Relaxed crystal structures

YH2Cl (R-3m), relaxed in r2SCAN+rVV10:
{"group": "R-3m", "cell": {"a": 3.69, "c": 29.229}, "sites": [["Y", "6c", 0, 0, 0.1115], ["H", "6c", 0, 0, 0.1871], ["H", "6c", 0, 0, 0.4524], ["Cl", "6c", 0, 0, 0.2823]]}

LaYH4Cl2 (R3m), relaxed in r2SCAN+rVV10:
{"group": "R3m", "cell": {"a": 3.849, "c": 29.617}, "sites": [["Y", "3a", 0, 0, 0.1119], ["La", "3a", 0, 0, 0.8921], ["H", "3a", 0, 0, 0.1871], ["H", "3a", 0, 0, 0.8123], ["H", "3a", 0, 0, 0.4525], ["H", "3a", 0, 0, 0.5494], ["Cl", "3a", 0, 0, 0.2881], ["Cl", "3a", 0, 0, 0.7203]]}

YH2Cl (Cmcm), relaxed in r2SCAN+rVV10:
{"group": "Cmcm", "cell": {"a": 3.617, "b": 9.72, "c": 6.555}, "sites": [["Y", "4c", 0, 0.2415, 0.25], ["H", "8f", 0, 0.6887, 0.0705], ["Cl", "4c", 0, 0.9561, 0.25]]}

YH2Cl (P21/m), relaxed in r2SCAN+rVV10:
{"group": "P2_1/m", "cell": {"a": 5.512, "b": 3.622, "c": 6.555, "beta": 118.16}, "sites": [["Y", "2e", 0.1669, 0.25, 0.3484], ["H", "2e", 0.4143, 0.75, 0.3648], ["H", "2e", 0.1554, 0.75, 0.5455], ["Cl", "2e", 0.7848, 0.75, 0.06]]}

YH2Br (P21/m), relaxed in r2SCAN+rVV10:
{"group": "P2_1/m", "cell": {"a": 5.763, "b": 3.689, "c": 6.667, "beta": 118.14}, "sites": [["Y", "2e", 0.1755, 0.25, 0.3666], ["H", "2e", 0.4061, 0.75, 0.3739], ["H", "2e", 0.1466, 0.75, 0.5458], ["Br", "2e", 0.7796, 0.75, 0.0615]]}

LaYH4Cl2 (Pm), relaxed in r2SCAN+rVV10:
{"group": "Pm", "cell": {"a": 5.638, "b": 3.783, "c": 6.694, "beta": 116.76}, "sites": [["Y", "1a", 0.175, 0, 0.35], ["H", "1b", 0.4058, 0.5, 0.3591], ["H", "1b", 0.1805, 0.5, 0.5533], ["Cl", "1b", 0.8008, 0.5, 0.0913], ["La", "1b", 0.8377, 0.5, 0.6617], ["H", "1a", 0.57, 0, 0.6232], ["H", "1a", 0.8772, 0, 0.472], ["Cl", "1a", 0.2281, 0, 0.9588]]}

Y(BH4)Br2 (Imm2), relaxed in r2SCAN+rVV10:
{"group": "Imm2", "cell": {"a": 4.158, "b": 11.92, "c": 5.437}, "sites": [["Y", "2a", 0, 0, 0], ["B", "2a", 0, 0, 0.5009], ["H", "4c", 0.2454, 0, 0.3786], ["H", "4d", 0, 0.0861, 0.6223], ["Br", "4d", 0.5, 0.1603, -0.0062]]}

Y(BH4)Br2 (I222), relaxed in r2SCAN+rVV10:
{"group": "I222", "cell": {"a": 4.125, "b": 11.801, "c": 5.46}, "sites": [["Y", "2a", 0, 0, 0], ["B", "2c", 0, 0, 0.5], ["H", "8k", 0.1754, 0.0614, 0.3789], ["Br", "4h", 0.5, 0.1636, 0]]}

YScH4Cl2 (Pm), relaxed in r2SCAN+rVV10:
{"group": "Pm", "cell": {"a": 5.36, "b": 3.489, "c": 6.37, "beta": 118.26}, "sites": [["Y", "1a", 0.167, 0, 0.348], ["H", "1b", 0.4336, 0.5, 0.375], ["H", "1b", 0.1312, 0.5, 0.5387], ["Cl", "1b", 0.7781, 0.5, 0.0402], ["Sc", "1b", 0.8309, 0.5, 0.6439], ["H", "1a", 0.6046, 0, 0.6386], ["H", "1a", 0.8236, 0, 0.4455], ["Cl", "1a", 0.2071, 0, 0.9185]]}

Y(BH4)Br2 (C2/c), relaxed in r2SCAN+rVV10:
{"group": "C2/c", "cell": {"a": 12.871, "b": 5.429, "c": 8.187, "beta": 111.83}, "sites": [["Y", "4e", 0, -0.0001, 0.25], ["B", "4e", 0, 0.5, 0.25], ["H", "8f", 0.0615, 0.3763, 0.3734], ["H", "8f", 0.0603, 0.3762, 0.6961], ["Br", "8f", 0.1569, 0.0797, 0.0917]]}

Y(BH4)Br2 (C2/m), relaxed in r2SCAN+rVV10:
{"group": "C2/m", "cell": {"a": 7.114, "b": 12.433, "c": 6.805, "beta": 110.04}, "sites": [["Y", "4g", 0, 0.1639, 0], ["B", "4i", 0.2338, 0, 0.2343], ["H", "4i", 0.1756, 0, 0.0388], ["H", "4i", 0.4126, 0, 0.297], ["H", "8j", 0.1663, 0.0784, 0.2972], ["Br", "8j", 0.254, 0.3225, 0.2441]]}
